Relaxed surfaces of MoZn3N4 (I-42m)

Miller indices refer to the conventional cell with roughly a = 4.6 Å, c = 9.2 Å. A slab's termination, or an adsorbate's site, needn't be the most stable one. Unless it was free, the lattice is the bulk crystal's, which may come from another functional.

A (101) slab (4 Mo, 16 N and 12 Zn atoms), relaxed in r2SCAN:
32
Lattice="4.6062 0 0 0 10.1893 0 0 0 22.7973" pbc="T T F"
N 3.365 2.542 7.798
Zn 0.034 3.852 7.805
N 0.952 7.649 7.934
Zn 4.417 0.999 8.467
Zn 2.166 6.393 8.59
N 1.363 4.587 8.831
N 3.559 9.597 8.87
Mo 2.351 3.017 9.301
Mo 4.591 8.147 9.317
N 1.257 1.601 9.723
N 3.543 6.603 9.893
Zn 0.04 5.094 10.43
Zn 2.33 10.059 10.365
N 3.443 3.478 10.729
N 1.097 8.571 10.832
Zn 0.042 1.895 11.396
Zn 2.345 7.143 11.401
N 3.4 0.467 11.966
N 1.139 5.559 12.069
Zn 2.344 3.943 12.367
Zn 0.026 9.167 12.432
N 1.24 2.434 12.904
N 3.56 7.436 13.074
Mo 2.288 0.89 13.481
Mo 0.048 6.02 13.496
N 1.256 9.629 13.927
N 3.666 4.45 13.967
Zn 4.469 2.644 14.207
Zn 2.114 8.038 14.331
N 3.255 1.388 14.863
Zn 2.337 5.185 14.993
N 1.062 6.495 15
